Relaxed surfaces of Hf3ZrO8 (P-1)

Miller indices refer to the conventional cell with roughly a = 5.2 Å, b = 5.3 Å, c = 10.4 Å, alpha = 89.9°, beta = 89.9°, gamma = 80.2°. A slab's termination, or an adsorbate's site, needn't be the most stable one. Unless it was free, the lattice is the bulk crystal's, which may come from another functional.

A (11-2) slab with F added as an adsorbate (1 F, 18 Hf, 48 O and 6 Zr atoms, net moment 1 μB), relaxed in r2SCAN with the first 46 atoms held:
73
Lattice="6.7427 0 0 0.275 13.0895 0 0 0 23.7981" pbc="T T F"
O 6.673 4.57 6.253
O 3.473 11.107 6.251
O 3.716 5.423 6.712
O 0.465 11.975 6.703
O 1.68 2.19 6.797
O 5.19 8.764 6.817
Zr 1.679 4.456 7.138
O 4.783 0.016 7.245
O 1.548 6.576 7.199
Hf 5.216 11.003 7.18
Hf 0.042 0.822 7.417
O 5.392 2.403 7.354
Hf 3.551 7.361 7.413
O 2.161 8.944 7.359
Hf 3.466 1.526 7.702
Hf 5.309 4.457 7.689
Hf 0.235 8.073 7.7
Zr 2.098 11.012 7.653
O 2.005 0.089 8.211
O 5.521 6.623 8.194
O 3.323 3.499 8.403
O 6.821 10.054 8.407
O 0.476 4.295 8.739
O 4.009 10.862 8.752
O 6.568 0.591 9.393
O 3.315 7.126 9.381
O 3.733 1.26 9.764
O 0.518 7.803 9.753
O 5.053 4.701 9.982
O 1.819 11.263 10.008
Hf 1.759 0.337 10.297
Zr 5.271 6.886 10.293
O 1.579 2.374 10.494
Hf 3.529 3.341 10.536
O 5.085 8.924 10.474
Hf 0.305 9.885 10.531
Hf 0.259 3.918 10.762
O 2.21 4.886 10.804
Hf 3.758 10.464 10.767
O 5.721 11.425 10.824
Zr 5.26 0.374 11.005
Hf 2.029 6.923 11.001
O 5.478 2.558 11.316
O 2.244 9.086 11.29
O 6.798 5.999 11.534
O 3.545 12.546 11.545
O 0.485 0.135 11.929
O 3.955 6.741 11.871
O 6.8 9.476 12.546
O 3.291 2.865 12.569
O 0.505 3.704 12.834
O 3.997 10.308 12.893
O 5.011 0.639 13.095
O 1.779 7.163 13.125
Hf 5.281 2.812 13.483
O 5.082 4.815 13.641
Zr 1.996 9.324 13.635
Hf 3.844 12.291 13.605
Hf 0.353 5.67 13.714
Hf 3.792 6.445 13.821
O 1.927 11.433 13.932
Hf 0.515 12.95 13.887
Zr 1.974 2.875 14.149
O 5.795 7.191 14.126
Hf 5.615 9.327 14.124
O 2.337 0.742 14.235
O 2.395 5.004 14.285
O 0.07 1.793 14.502
O 5.644 11.596 14.471
O 3.641 8.403 14.578
O 0.619 9.263 15.042
O 3.883 2.744 15.12
F 0.292 4.352 15.313

A (11-2) slab with F added as an adsorbate (1 F, 18 Hf, 48 O and 6 Zr atoms, net moment 1 μB), relaxed in r2SCAN with the first 46 atoms held:
73
Lattice="6.7427 0 0 0.275 13.0895 0 0 0 23.7981" pbc="T T F"
O 6.673 4.57 6.253
O 3.473 11.107 6.251
O 3.716 5.423 6.712
O 0.465 11.975 6.703
O 1.68 2.19 6.797
O 5.19 8.764 6.817
Zr 1.679 4.456 7.138
O 4.783 0.016 7.245
O 1.548 6.576 7.199
Hf 5.216 11.003 7.18
Hf 0.042 0.822 7.417
O 5.392 2.403 7.354
Hf 3.551 7.361 7.413
O 2.161 8.944 7.359
Hf 3.466 1.526 7.702
Hf 5.309 4.457 7.689
Hf 0.235 8.073 7.7
Zr 2.098 11.012 7.653
O 2.005 0.089 8.211
O 5.521 6.623 8.194
O 3.323 3.499 8.403
O 6.821 10.054 8.407
O 0.476 4.295 8.739
O 4.009 10.862 8.752
O 6.568 0.591 9.393
O 3.315 7.126 9.381
O 3.733 1.26 9.764
O 0.518 7.803 9.753
O 5.053 4.701 9.982
O 1.819 11.263 10.008
Hf 1.759 0.337 10.297
Zr 5.271 6.886 10.293
O 1.579 2.374 10.494
Hf 3.529 3.341 10.536
O 5.085 8.924 10.474
Hf 0.305 9.885 10.531
Hf 0.259 3.918 10.762
O 2.21 4.886 10.804
Hf 3.758 10.464 10.767
O 5.721 11.425 10.824
Zr 5.26 0.374 11.005
Hf 2.029 6.923 11.001
O 5.478 2.558 11.316
O 2.244 9.086 11.29
O 6.798 5.999 11.534
O 3.545 12.546 11.545
O 0.458 0.216 11.883
O 3.974 6.675 11.919
O 3.309 2.936 12.556
O 6.785 9.37 12.551
O 4.023 10.236 12.834
O 0.48 3.766 12.895
O 5.002 0.619 13.147
O 1.784 7.173 13.08
Zr 2.057 9.355 13.503
Hf 5.245 2.783 13.601
Hf 0.342 5.74 13.601
O 1.819 11.354 13.561
Hf 3.844 12.212 13.717
Hf 0.536 12.98 13.825
O 5.156 4.873 13.914
Hf 3.747 6.394 13.885
Hf 5.5 9.394 14.101
O 2.262 0.613 14.171
Zr 2.124 2.766 14.159
O 5.849 7.278 14.215
O 5.88 11.512 14.288
O 2.137 5.077 14.488
O 3.602 8.331 14.507
O 0.105 1.856 14.566
O 3.873 2.701 15.04
O 0.598 9.308 15.131
F 3.688 10.949 15.316

A (11-2) slab with F added as an adsorbate (1 F, 18 Hf, 48 O and 6 Zr atoms, net moment 1 μB), relaxed in r2SCAN with the first 46 atoms held:
73
Lattice="6.7427 0 0 0.275 13.0895 0 0 0 23.7981" pbc="T T F"
O 6.673 4.57 6.253
O 3.473 11.107 6.251
O 3.716 5.423 6.712
O 0.465 11.975 6.703
O 1.68 2.19 6.797
O 5.19 8.764 6.817
Zr 1.679 4.456 7.138
O 4.783 0.016 7.245
O 1.548 6.576 7.199
Hf 5.216 11.003 7.18
Hf 0.042 0.822 7.417
O 5.392 2.403 7.354
Hf 3.551 7.361 7.413
O 2.161 8.944 7.359
Hf 3.466 1.526 7.702
Hf 5.309 4.457 7.689
Hf 0.235 8.073 7.7
Zr 2.098 11.012 7.653
O 2.005 0.089 8.211
O 5.521 6.623 8.194
O 3.323 3.499 8.403
O 6.821 10.054 8.407
O 0.476 4.295 8.739
O 4.009 10.862 8.752
O 6.568 0.591 9.393
O 3.315 7.126 9.381
O 3.733 1.26 9.764
O 0.518 7.803 9.753
O 5.053 4.701 9.982
O 1.819 11.263 10.008
Hf 1.759 0.337 10.297
Zr 5.271 6.886 10.293
O 1.579 2.374 10.494
Hf 3.529 3.341 10.536
O 5.085 8.924 10.474
Hf 0.305 9.885 10.531
Hf 0.259 3.918 10.762
O 2.21 4.886 10.804
Hf 3.758 10.464 10.767
O 5.721 11.425 10.824
Zr 5.26 0.374 11.005
Hf 2.029 6.923 11.001
O 5.478 2.558 11.316
O 2.244 9.086 11.29
O 6.798 5.999 11.534
O 3.545 12.546 11.545
O 0.462 0.197 11.915
O 3.964 6.655 11.916
O 6.782 9.435 12.53
O 3.302 2.985 12.556
O 0.44 3.784 12.859
O 3.964 10.268 12.87
O 1.776 7.144 13.1
O 4.992 0.662 13.162
Hf 5.287 2.785 13.481
Hf 0.306 5.752 13.604
Zr 1.951 9.355 13.62
Hf 3.803 12.281 13.583
O 1.894 11.433 13.827
Hf 3.731 6.429 13.888
O 5.098 4.788 14.002
Zr 1.998 2.808 14.082
O 5.728 7.201 14.074
Hf 5.565 9.357 14.103
Hf 0.461 12.935 14.132
O 2.354 0.78 14.164
O 5.548 11.514 14.42
O 0.093 1.946 14.504
O 2.088 5.016 14.498
O 3.587 8.36 14.573
O 0.578 9.254 15.016
O 3.863 2.681 15.099
F 0.689 12.792 16.026

A (11-2) slab (18 Hf, 48 O and 6 Zr atoms), relaxed in r2SCAN with the first 46 atoms held:
72
Lattice="6.7427 0 0 0.275 13.0895 0 0 0 23.7981" pbc="T T F"
O 6.673 4.57 6.253
O 3.473 11.107 6.251
O 3.716 5.423 6.712
O 0.465 11.975 6.703
O 1.68 2.19 6.797
O 5.19 8.764 6.817
Zr 1.679 4.456 7.138
O 4.783 0.016 7.245
O 1.548 6.576 7.199
Hf 5.216 11.003 7.18
Hf 0.042 0.822 7.417
O 5.392 2.403 7.354
Hf 3.551 7.361 7.413
O 2.161 8.944 7.359
Hf 3.466 1.526 7.702
Hf 5.309 4.457 7.689
Hf 0.235 8.073 7.7
Zr 2.098 11.012 7.653
O 2.005 0.089 8.211
O 5.521 6.623 8.194
O 3.323 3.499 8.403
O 6.821 10.054 8.407
O 0.476 4.295 8.739
O 4.009 10.862 8.752
O 6.568 0.591 9.393
O 3.315 7.126 9.381
O 3.733 1.26 9.764
O 0.518 7.803 9.753
O 5.053 4.701 9.982
O 1.819 11.263 10.008
Hf 1.759 0.337 10.297
Zr 5.271 6.886 10.293
O 1.579 2.374 10.494
Hf 3.529 3.341 10.536
O 5.085 8.924 10.474
Hf 0.305 9.885 10.531
Hf 0.259 3.918 10.762
O 2.21 4.886 10.804
Hf 3.758 10.464 10.767
O 5.721 11.425 10.824
Zr 5.26 0.374 11.005
Hf 2.029 6.923 11.001
O 5.478 2.558 11.316
O 2.244 9.086 11.29
O 6.798 5.999 11.534
O 3.545 12.546 11.545
O 0.473 0.133 11.916
O 3.963 6.669 11.905
O 6.797 9.487 12.546
O 3.313 2.967 12.559
O 0.466 3.761 12.895
O 3.986 10.295 12.891
O 5.011 0.637 13.104
O 1.784 7.17 13.087
Hf 5.222 2.803 13.608
Hf 0.323 5.733 13.596
Zr 1.965 9.338 13.645
Hf 3.829 12.276 13.598
O 5.14 4.857 13.944
Hf 3.748 6.438 13.881
O 1.903 11.405 13.94
Hf 0.514 12.988 13.885
O 2.242 0.683 14.097
O 5.749 7.244 14.053
Hf 5.59 9.346 14.118
Zr 2.11 2.804 14.16
O 2.11 5.069 14.501
O 5.618 11.586 14.48
O 0.074 1.837 14.586
O 3.599 8.375 14.595
O 3.859 2.689 15.045
O 0.59 9.242 15.047

A (11-2) slab (18 Hf, 48 O and 6 Zr atoms), relaxed in HSE06+D4 with the first 46 atoms held:
72
Lattice="6.7427 0 0 0.275 13.0895 0 0 0 23.7981" pbc="T T F"
O 6.673 4.57 6.253
O 3.473 11.107 6.251
O 3.716 5.423 6.712
O 0.465 11.975 6.703
O 1.68 2.19 6.797
O 5.19 8.764 6.817
Zr 1.679 4.456 7.138
O 4.783 0.016 7.245
O 1.548 6.576 7.199
Hf 5.216 11.003 7.18
Hf 0.042 0.822 7.417
O 5.392 2.403 7.354
Hf 3.551 7.361 7.413
O 2.161 8.944 7.359
Hf 3.466 1.526 7.702
Hf 5.309 4.457 7.689
Hf 0.235 8.073 7.7
Zr 2.098 11.012 7.653
O 2.005 0.089 8.211
O 5.521 6.623 8.194
O 3.323 3.499 8.403
O 6.821 10.054 8.407
O 0.476 4.295 8.739
O 4.009 10.862 8.752
O 6.568 0.591 9.393
O 3.315 7.126 9.381
O 3.733 1.26 9.764
O 0.518 7.803 9.753
O 5.053 4.701 9.982
O 1.819 11.263 10.008
Hf 1.759 0.337 10.297
Zr 5.271 6.886 10.293
O 1.579 2.374 10.494
Hf 3.529 3.341 10.536
O 5.085 8.924 10.474
Hf 0.305 9.885 10.531
Hf 0.259 3.918 10.762
O 2.21 4.886 10.804
Hf 3.758 10.464 10.767
O 5.721 11.425 10.824
Zr 5.26 0.374 11.005
Hf 2.029 6.923 11.001
O 5.478 2.558 11.316
O 2.244 9.086 11.29
O 6.798 5.999 11.534
O 3.545 12.546 11.545
O 0.462 0.134 11.901
O 3.963 6.669 11.889
O 3.313 2.963 12.548
O 6.808 9.487 12.536
O 0.461 3.763 12.888
O 3.979 10.298 12.884
O 5.011 0.633 13.088
O 1.785 7.171 13.078
Hf 5.217 2.802 13.593
Hf 0.32 5.734 13.585
Zr 1.965 9.338 13.623
Hf 3.824 12.277 13.588
O 5.139 4.858 13.923
Hf 3.746 6.436 13.861
O 1.902 11.403 13.913
Hf 0.512 12.985 13.866
O 5.742 7.242 14.034
O 2.234 0.684 14.071
Zr 2.106 2.799 14.129
Hf 5.591 9.345 14.095
O 2.108 5.061 14.472
O 5.613 11.585 14.459
O 0.077 1.837 14.554
O 3.597 8.377 14.56
O 3.841 2.688 15.017
O 0.594 9.239 15.015

A (11-2) slab with F added as an adsorbate (1 F, 18 Hf, 48 O and 6 Zr atoms, net moment 1 μB), relaxed in HSE06+D4 with the first 46 atoms held:
73
Lattice="6.7427 0 0 0.275 13.0895 0 0 0 23.7981" pbc="T T F"
O 6.673 4.57 6.253
O 3.473 11.107 6.251
O 3.716 5.423 6.712
O 0.465 11.975 6.703
O 1.68 2.19 6.797
O 5.19 8.764 6.817
Zr 1.679 4.456 7.138
O 4.783 0.016 7.245
O 1.548 6.576 7.199
Hf 5.216 11.003 7.18
Hf 0.042 0.822 7.417
O 5.392 2.403 7.354
Hf 3.551 7.361 7.413
O 2.161 8.944 7.359
Hf 3.466 1.526 7.702
Hf 5.309 4.457 7.689
Hf 0.235 8.073 7.7
Zr 2.098 11.012 7.653
O 2.005 0.089 8.211
O 5.521 6.623 8.194
O 3.323 3.499 8.403
O 6.821 10.054 8.407
O 0.476 4.295 8.739
O 4.009 10.862 8.752
O 6.568 0.591 9.393
O 3.315 7.126 9.381
O 3.733 1.26 9.764
O 0.518 7.803 9.753
O 5.053 4.701 9.982
O 1.819 11.263 10.008
Hf 1.759 0.337 10.297
Zr 5.271 6.886 10.293
O 1.579 2.374 10.494
Hf 3.529 3.341 10.536
O 5.085 8.924 10.474
Hf 0.305 9.885 10.531
Hf 0.259 3.918 10.762
O 2.21 4.886 10.804
Hf 3.758 10.464 10.767
O 5.721 11.425 10.824
Zr 5.26 0.374 11.005
Hf 2.029 6.923 11.001
O 5.478 2.558 11.316
O 2.244 9.086 11.29
O 6.798 5.999 11.534
O 3.545 12.546 11.545
O 0.471 0.138 11.912
O 3.955 6.738 11.854
O 6.81 9.47 12.534
O 3.295 2.86 12.564
O 0.5 3.702 12.826
O 3.99 10.311 12.885
O 5.01 0.639 13.079
O 1.781 7.161 13.115
Hf 5.283 2.813 13.463
O 5.085 4.811 13.62
Zr 1.993 9.321 13.613
Hf 3.836 12.294 13.593
Hf 0.349 5.671 13.699
Hf 3.788 6.433 13.799
O 1.923 11.429 13.9
Hf 0.514 12.947 13.866
Zr 1.964 2.869 14.111
O 5.786 7.188 14.101
Hf 5.612 9.321 14.097
O 2.325 0.746 14.203
O 2.389 4.986 14.251
O 5.639 11.598 14.445
O 0.072 1.796 14.466
O 3.637 8.398 14.536
O 0.618 9.259 15.008
O 3.871 2.736 15.123
F 0.293 4.352 15.301

A (11-2) slab with F added as an adsorbate (1 F, 18 Hf, 48 O and 6 Zr atoms, net moment 1 μB), relaxed in HSE06+D4 with the first 46 atoms held:
73
Lattice="6.7427 0 0 0.275 13.0895 0 0 0 23.7981" pbc="T T F"
O 6.673 4.57 6.253
O 3.473 11.107 6.251
O 3.716 5.423 6.712
O 0.465 11.975 6.703
O 1.68 2.19 6.797
O 5.19 8.764 6.817
Zr 1.679 4.456 7.138
O 4.783 0.016 7.245
O 1.548 6.576 7.199
Hf 5.216 11.003 7.18
Hf 0.042 0.822 7.417
O 5.392 2.403 7.354
Hf 3.551 7.361 7.413
O 2.161 8.944 7.359
Hf 3.466 1.526 7.702
Hf 5.309 4.457 7.689
Hf 0.235 8.073 7.7
Zr 2.098 11.012 7.653
O 2.005 0.089 8.211
O 5.521 6.623 8.194
O 3.323 3.499 8.403
O 6.821 10.054 8.407
O 0.476 4.295 8.739
O 4.009 10.862 8.752
O 6.568 0.591 9.393
O 3.315 7.126 9.381
O 3.733 1.26 9.764
O 0.518 7.803 9.753
O 5.053 4.701 9.982
O 1.819 11.263 10.008
Hf 1.759 0.337 10.297
Zr 5.271 6.886 10.293
O 1.579 2.374 10.494
Hf 3.529 3.341 10.536
O 5.085 8.924 10.474
Hf 0.305 9.885 10.531
Hf 0.259 3.918 10.762
O 2.21 4.886 10.804
Hf 3.758 10.464 10.767
O 5.721 11.425 10.824
Zr 5.26 0.374 11.005
Hf 2.029 6.923 11.001
O 5.478 2.558 11.316
O 2.244 9.086 11.29
O 6.798 5.999 11.534
O 3.545 12.546 11.545
O 0.447 0.21 11.866
O 3.974 6.678 11.902
O 3.309 2.932 12.543
O 6.799 9.368 12.546
O 4.014 10.235 12.826
O 0.476 3.769 12.888
O 5.005 0.614 13.128
O 1.784 7.178 13.07
Zr 2.061 9.356 13.474
O 1.822 11.344 13.548
Hf 5.238 2.781 13.585
Hf 0.335 5.743 13.59
Hf 3.84 12.213 13.701
Hf 0.533 12.97 13.803
O 5.155 4.873 13.894
Hf 3.747 6.394 13.865
O 2.254 0.613 14.136
Zr 2.117 2.759 14.124
Hf 5.493 9.392 14.074
O 5.837 7.28 14.189
O 5.875 11.503 14.26
O 0.108 1.85 14.529
O 2.135 5.073 14.456
O 3.597 8.337 14.469
O 3.852 2.696 15.008
O 0.606 9.299 15.128
F 3.693 10.957 15.308
